Relaxed structures: R3c LiTaO3(11-20) on P42/mnm MnO2(100)

1 cell of LiTaO3(11-20) on 3 of MnO2(100), with [1-10-1] along [01-1]; the film is strained by −3.0% and −4.5% in the plane and +2.2% along its normal. The learned potential PET-MAD placed the film on the substrate, for up to three pairs of terminations. DFT then relaxed up to 6 Å on each side of the interface, with the rest of the substrate held and the rest of the film rigid, and the same atoms of each slab alone.

The interface (16 Li, 30 Mn, 108 O and 16 Ta atoms), relaxed in r2SCAN+rVV10:
170
Lattice="2.8625 4.3807 0 -5.7249 4.3807 0 0 0 56" pbc="T T F"
O -2.865 2.79 6.76
O -0.002 2.79 6.76
O -2.865 7.171 6.76
Mn -1.433 2.264 7.733
Mn 1.429 2.264 7.733
Mn -1.433 6.645 7.733
O 0.002 1.186 8.504
O -2.861 5.567 8.504
O 0.002 5.567 8.504
O -4.294 3.455 9.128
O -1.432 3.455 9.128
O 1.431 3.455 9.128
Mn -2.862 4.377 9.941
Mn 0 4.377 9.941
Mn -2.862 8.758 9.941
O -4.293 5.233 10.787
O -1.431 5.233 10.787
O 1.432 5.233 10.787
O -2.863 3.041 11.299
O 0 3.041 11.299
O -2.863 7.422 11.299
Mn -1.431 2.19 12.154
Mn 1.431 2.19 12.154
Mn -1.431 6.571 12.154
O 0 1.333 13.01
O -2.862 5.714 13.01
O 0 5.714 13.01
O -4.294 3.524 13.487
O -1.431 3.524 13.487
O 1.431 3.524 13.487
Mn 0 0 14.344
Mn -2.862 4.381 14.344
Mn 0 4.381 14.344
O -4.294 5.238 15.201
O -1.431 5.238 15.201
O 1.431 5.238 15.201
O -2.862 3.047 15.678
O 0 3.047 15.678
O -2.862 7.428 15.678
Mn -1.431 2.19 16.534
Mn 1.431 2.19 16.534
Mn -1.431 6.571 16.534
O 0 1.333 17.391
O -2.862 5.714 17.391
O 0 5.714 17.391
O -4.294 3.524 17.868
O -1.431 3.524 17.868
O 1.431 3.524 17.868
Mn 0 0 18.725
Mn -2.862 4.381 18.725
Mn 0 4.381 18.725
O -4.294 5.238 19.582
O -1.431 5.238 19.582
O 1.431 5.238 19.582
O -2.862 3.047 20.058
O 0 3.047 20.058
O -2.862 7.428 20.058
Mn -1.431 2.19 20.915
Mn 1.431 2.19 20.915
Mn -1.431 6.571 20.915
O 0 1.333 21.772
O -2.862 5.714 21.772
O 0 5.714 21.772
O -4.294 3.524 22.249
O -1.431 3.524 22.249
O 1.431 3.524 22.249
Mn 0 0 23.105
Mn -2.862 4.381 23.105
Mn 0 4.381 23.105
O -4.293 5.247 23.947
O -1.43 5.244 23.946
O 1.43 5.245 23.95
O -2.862 3.061 24.469
O 0 3.06 24.467
O -2.86 7.436 24.465
Mn -1.435 2.193 25.306
Mn -1.436 6.547 25.3
Mn -4.284 6.565 25.307
O 0 1.284 26.111
O -2.859 5.654 26.118
O -0.001 5.674 26.134
O -4.309 3.442 26.693
O -1.421 3.441 26.715
O 1.438 3.47 26.689
Mn -5.683 4.436 27.475
Mn -2.917 4.354 27.524
Mn 0.016 4.356 27.468
O -4.289 5.308 28.243
O -1.461 5.265 28.362
O 1.462 5.276 28.367
O -3.014 3.243 29.039
O 0.096 3.288 29.019
O -2.825 7.672 29.155
Li -1.402 2.52 29.74
Ta -1.392 6.425 29.918
Ta 1.383 4.102 30.124
Li -4.228 4.883 30.074
O 0.088 5.476 30.705
O -0.161 1.063 30.913
O -2.713 5.503 31.033
O -4.184 3.288 31.54
O 1.304 3.23 31.78
O -1.347 3.284 31.907
Ta -0.061 1.946 32.616
Ta -2.878 4.181 32.601
Li -0.028 4.836 32.619
Li -2.798 6.992 32.629
O -4.26 5.432 33.328
O -1.598 5.459 33.535
O -1.367 1.056 33.647
O 0.094 3.231 34.222
O -3.033 3.258 34.289
O -2.821 7.641 34.514
Li -1.43 2.641 35.24
Ta 1.398 4.159 35.248
Li -4.293 4.831 35.23
Ta -1.464 6.349 35.219
O 0.042 5.451 35.954
O -0.175 1.073 36.148
O -2.774 5.452 36.264
O -4.207 3.264 36.815
O 1.258 3.262 36.933
O -1.39 3.261 37.128
Ta -0.032 1.968 37.833
Li 0.001 4.831 37.844
Ta -2.896 4.159 37.862
Li -2.862 7.021 37.854
O -4.251 5.451 38.568
O -1.606 5.454 38.761
O -1.343 1.072 38.878
O 0.087 3.264 39.429
O -3.036 3.262 39.547
O -2.821 7.641 39.742
Ta -1.464 6.349 40.447
Li -1.43 2.641 40.468
Ta 1.398 4.159 40.476
Li -4.293 4.831 40.458
O 0.042 5.451 41.181
O -0.175 1.073 41.375
O -2.774 5.452 41.492
O -4.207 3.264 42.043
O 1.258 3.262 42.161
O -1.39 3.261 42.355
Ta -0.032 1.968 43.06
Ta -2.896 4.159 43.09
Li 0.001 4.831 43.072
Li -2.862 7.021 43.082
O -4.251 5.451 43.795
O -1.616 5.47 43.991
O -1.311 1.037 44.126
O -2.978 3.217 44.749
O 0.053 3.233 44.683
O -2.834 7.672 45.006
Li -1.423 2.446 45.529
Li -4.414 4.847 45.64
Ta -1.409 6.434 45.68
Ta 1.321 4.04 45.804
O -0.01 5.375 46.46
O -0.307 1.1 46.63
O -2.812 5.379 46.563
O -4.136 3.275 47.205
O 1.265 3.08 47.414
Ta -2.891 4.576 48.251
Ta -0.222 1.783 48.36
O -1.36 3.39 48.372
Li -0.257 5.157 48.535
Li -2.723 7.582 48.57
O -4.531 5.095 49.149
O -1.962 5.889 49.102
O 1.418 5.186 49.216

The strained slab of R3c LiTaO3(11-20) alone (16 Li, 48 O and 16 Ta atoms), relaxed in r2SCAN+rVV10:
80
Lattice="2.8625 4.3807 0 -5.7249 4.3807 0 0 0 33.6" pbc="T T F"
O -0.008 2.974 6.734
O -3.1 7.275 6.811
O -3.402 3.697 6.851
Li -1.696 2.967 7.378
Li -4.159 5.391 7.352
Ta 1.207 3.96 7.587
O 0.073 5.572 7.559
Ta -1.455 6.758 7.704
O -0.174 0.869 8.536
O -2.701 5.458 8.745
O 1.122 3.273 9.319
O -1.373 7.554 9.396
O -1.442 3.175 9.497
Ta -0.114 1.835 10.142
Ta -2.841 4.236 10.273
Li -2.981 7.035 10.307
Li 0.008 4.62 10.435
O -4.266 5.472 10.942
O -1.545 5.395 11.206
O 1.483 5.412 11.273
O 0.12 3.215 11.83
O -3.05 3.274 11.97
O -2.823 7.632 12.161
Li -1.432 2.631 12.887
Ta 1.397 4.149 12.896
Li -4.294 4.821 12.878
Ta -1.465 6.339 12.866
O 0.041 5.442 13.601
O -0.176 1.063 13.795
O -2.776 5.443 13.911
O -4.208 3.255 14.463
O 1.257 3.252 14.58
O -1.391 3.251 14.775
Ta -0.034 1.958 15.48
Ta -2.897 4.149 15.509
Li 0 4.821 15.491
Li -2.863 7.012 15.501
O -4.253 5.442 16.215
O -1.607 5.444 16.409
O -1.344 1.062 16.525
O 0.086 3.255 17.076
O -3.037 3.252 17.194
O -2.823 7.632 17.389
Li -1.432 2.631 18.115
Ta 1.397 4.149 18.123
Li -4.294 4.821 18.105
Ta -1.465 6.339 18.094
O 0.041 5.442 18.829
O -0.176 1.063 19.022
O -2.776 5.443 19.139
O -4.208 3.255 19.69
O 1.257 3.252 19.808
O -1.391 3.251 20.003
Ta -0.034 1.958 20.708
Ta -2.897 4.149 20.737
Li 0 4.821 20.719
Li -2.863 7.012 20.729
O -4.253 5.442 21.442
O -1.618 5.46 21.638
O -1.312 1.027 21.773
O 0.051 3.223 22.33
O -2.979 3.207 22.396
O -2.836 7.662 22.653
Li -1.425 2.437 23.176
Li -4.416 4.838 23.287
Ta -1.411 6.424 23.328
Ta 1.319 4.03 23.451
O -0.012 5.365 24.108
O -2.813 5.37 24.21
O -0.308 1.09 24.278
O -4.138 3.265 24.852
O 1.264 3.07 25.061
Ta -2.893 4.566 25.898
Ta -0.224 1.773 26.007
O -1.362 3.381 26.019
Li -0.258 5.147 26.182
Li -2.724 7.572 26.217
O -1.963 5.88 26.75
O -4.533 5.085 26.796
O 1.417 5.176 26.863

The interface (16 Li, 30 Mn, 108 O and 16 Ta atoms), relaxed in r2SCAN+rVV10:
170
Lattice="2.8625 4.3807 0 -5.7249 4.3807 0 0 0 56" pbc="T T F"
O -2.865 2.79 6.591
O -0.002 2.79 6.591
O -2.865 7.171 6.591
Mn -1.433 2.264 7.565
Mn 1.429 2.264 7.565
Mn -1.433 6.645 7.565
O 0.002 1.186 8.336
O -2.861 5.567 8.336
O 0.002 5.567 8.336
O -4.294 3.455 8.96
O -1.432 3.455 8.96
O 1.431 3.455 8.96
Mn -2.862 4.377 9.772
Mn 0 4.377 9.772
Mn -2.862 8.758 9.772
O -4.293 5.233 10.619
O -1.431 5.233 10.619
O 1.432 5.233 10.619
O -2.863 3.041 11.13
O 0 3.041 11.13
O -2.863 7.422 11.13
Mn -1.431 2.19 11.985
Mn 1.431 2.19 11.985
Mn -1.431 6.571 11.985
O 0 1.333 12.842
O -2.862 5.714 12.842
O 0 5.714 12.842
O -4.294 3.524 13.319
O -1.431 3.524 13.319
O 1.431 3.524 13.319
Mn 0 0 14.176
Mn -2.862 4.381 14.176
Mn 0 4.381 14.176
O -4.294 5.238 15.032
O -1.431 5.238 15.032
O 1.431 5.238 15.032
O -2.862 3.047 15.509
O 0 3.047 15.509
O -2.862 7.428 15.509
Mn -1.431 2.19 16.366
Mn 1.431 2.19 16.366
Mn -1.431 6.571 16.366
O 0 1.333 17.223
O -2.862 5.714 17.223
O 0 5.714 17.223
O -4.294 3.524 17.699
O -1.431 3.524 17.699
O 1.431 3.524 17.699
Mn 0 0 18.556
Mn -2.862 4.381 18.556
Mn 0 4.381 18.556
O -4.294 5.238 19.413
O -1.431 5.238 19.413
O 1.431 5.238 19.413
O -2.862 3.047 19.89
O 0 3.047 19.89
O -2.862 7.428 19.89
Mn -1.431 2.19 20.747
Mn 1.431 2.19 20.747
Mn -1.431 6.571 20.747
O 0 1.333 21.604
O -2.862 5.714 21.604
O 0 5.714 21.604
O -4.294 3.524 22.08
O -1.431 3.524 22.08
O 1.431 3.524 22.08
Mn 0 0 22.937
Mn -2.862 4.381 22.937
Mn 0 4.381 22.937
O -4.293 5.246 23.772
O -1.43 5.243 23.782
O 1.434 5.248 23.777
O -2.865 3.057 24.307
O -0.001 3.06 24.304
O -2.845 7.444 24.312
Mn -1.446 2.191 25.136
Mn -4.273 6.566 25.128
Mn -1.424 6.538 25.16
O -2.871 5.649 25.939
O 0.001 1.281 25.965
O 0.029 5.64 25.953
O 1.459 3.427 26.514
O -4.269 3.405 26.595
O -1.448 3.435 26.556
Mn 0.024 4.304 27.314
Mn -5.678 4.418 27.259
Mn -2.865 4.403 27.401
O -1.344 5.41 28.065
O -4.366 5.212 28.167
O 1.462 5.064 28.305
O 0.014 3.109 28.759
O -2.668 3.778 29.154
O -2.863 7.235 29.302
Li -1.551 2.265 29.45
Li -4.465 4.25 29.947
Ta 1.253 3.708 30.047
Ta -1.909 5.593 29.957
O -0.206 5.054 30.558
O -0.411 0.675 30.851
O -3.208 5.033 31.2
O -1.571 6.989 31.548
O 0.969 2.822 31.672
O -1.668 2.857 31.921
Ta -0.392 1.502 32.601
Ta -3.272 3.612 32.637
Li -0.377 4.391 32.562
Li -3.159 6.465 32.629
O -4.633 4.923 33.329
O -1.95 4.928 33.577
O 1.175 4.95 33.609
O -0.23 2.737 34.207
O -3.371 2.758 34.342
O -3.164 7.141 34.52
Li -1.773 2.14 35.247
Li -4.636 4.33 35.237
Ta -1.806 5.848 35.225
Ta 1.055 3.658 35.255
O -0.3 4.95 35.96
O -0.517 0.572 36.154
O -3.117 4.952 36.27
O -1.687 7.144 36.822
O 0.915 2.761 36.939
O -1.733 2.76 37.134
Ta -0.375 1.467 37.839
Ta -3.238 3.658 37.869
Li -0.342 4.33 37.851
Li -3.204 6.521 37.861
O -4.594 4.95 38.574
O -1.949 4.953 38.768
O 1.177 4.952 38.884
O -0.256 2.764 39.436
O -3.378 2.761 39.553
O -3.164 7.141 39.748
Li -1.773 2.14 40.474
Ta 1.055 3.658 40.483
Li -4.636 4.33 40.465
Ta -1.806 5.848 40.453
O -0.3 4.95 41.188
O -0.517 0.572 41.382
O -3.117 4.952 41.498
O -1.687 7.144 42.05
O 0.915 2.761 42.167
O -1.733 2.76 42.362
Ta -0.375 1.467 43.067
Ta -3.238 3.658 43.096
Li -0.342 4.33 43.078
Li -3.204 6.521 43.088
O -4.594 4.95 43.802
O -1.936 4.95 43.992
O 1.201 4.945 44.123
O -3.365 2.741 44.746
O -0.277 2.777 44.693
O -3.201 7.111 45.002
Li -1.792 2.013 45.535
Li -4.581 4.36 45.729
Ta -1.817 5.816 45.673
Ta 1.023 3.633 45.765
O -0.23 5.058 46.465
O -0.543 0.67 46.638
O -2.925 4.838 46.828
O -1.741 7.301 47.08
O 0.979 2.712 47.385
Li -3.133 6.441 48.301
Ta -0.36 1.369 48.354
O -1.531 3.003 48.498
Ta -3.46 3.432 48.462
Li -0.404 4.668 48.68
O -4.384 5.01 49.11
O 1.384 4.701 49.258
O -1.212 6.39 49.38

The strained slab of R3c LiTaO3(11-20) alone (16 Li, 48 O and 16 Ta atoms), relaxed in r2SCAN+rVV10:
80
Lattice="2.8625 4.3807 0 -5.7249 4.3807 0 0 0 33.6" pbc="T T F"
O -2.647 4.192 6.583
O -0.035 2.493 6.702
O -2.939 7.182 6.853
Li -1.83 2.465 7.268
O -0.095 5.171 7.461
Ta -2.018 5.607 7.502
Ta 1.082 3.542 7.601
Li -4.549 4.235 7.625
O -0.444 0.501 8.569
O -3.164 5.088 8.882
O -1.477 6.993 9.13
O 0.9 2.841 9.32
O -1.653 2.852 9.498
Ta -0.401 1.427 10.187
Li -3.144 6.531 10.233
Ta -3.243 3.611 10.284
Li -0.353 4.198 10.426
O -4.625 4.905 10.958
O -1.924 4.911 11.219
O 1.165 4.952 11.266
O -0.221 2.737 11.836
O -3.363 2.748 11.973
O -3.157 7.125 12.161
Li -1.766 2.124 12.887
Ta 1.062 3.642 12.895
Li -4.628 4.314 12.877
Ta -1.799 5.832 12.866
O -0.293 4.935 13.6
O -0.51 0.556 13.794
O -3.11 4.936 13.911
O -1.68 7.128 14.462
O 0.922 2.745 14.58
O -1.726 2.744 14.774
Ta -0.368 1.452 15.479
Ta -3.231 3.642 15.509
Li -0.335 4.314 15.491
Li -3.197 6.505 15.501
O -4.587 4.935 16.214
O -1.942 4.937 16.408
O 1.184 4.936 16.524
O -0.249 2.748 17.076
O -3.371 2.745 17.194
O -3.157 7.125 17.388
Li -1.766 2.124 18.115
Ta 1.062 3.642 18.123
Li -4.628 4.314 18.105
Ta -1.799 5.832 18.093
O -0.293 4.935 18.828
O -0.51 0.556 19.022
O -3.11 4.936 19.138
O -1.68 7.128 19.69
O 0.922 2.745 19.807
O -1.726 2.744 20.002
Ta -0.368 1.452 20.707
Ta -3.231 3.642 20.737
Li -0.335 4.314 20.719
Li -3.197 6.505 20.729
O -4.587 4.935 21.442
O -1.929 4.934 21.632
O 1.208 4.929 21.764
O -0.27 2.762 22.333
O -3.358 2.725 22.386
O -3.194 7.096 22.642
Li -1.785 1.997 23.175
Ta -1.81 5.8 23.313
Ta 1.03 3.617 23.406
Li -4.574 4.345 23.369
O -0.223 5.043 24.105
O -0.536 0.655 24.278
O -2.918 4.822 24.468
O -1.734 7.285 24.72
O 0.986 2.696 25.025
Li -3.126 6.425 25.941
Ta -0.353 1.353 25.995
O -1.524 2.988 26.138
Ta -3.453 3.416 26.103
Li -0.397 4.653 26.321
O -4.377 4.994 26.75
O 1.391 4.686 26.898
O -1.206 6.375 27.021
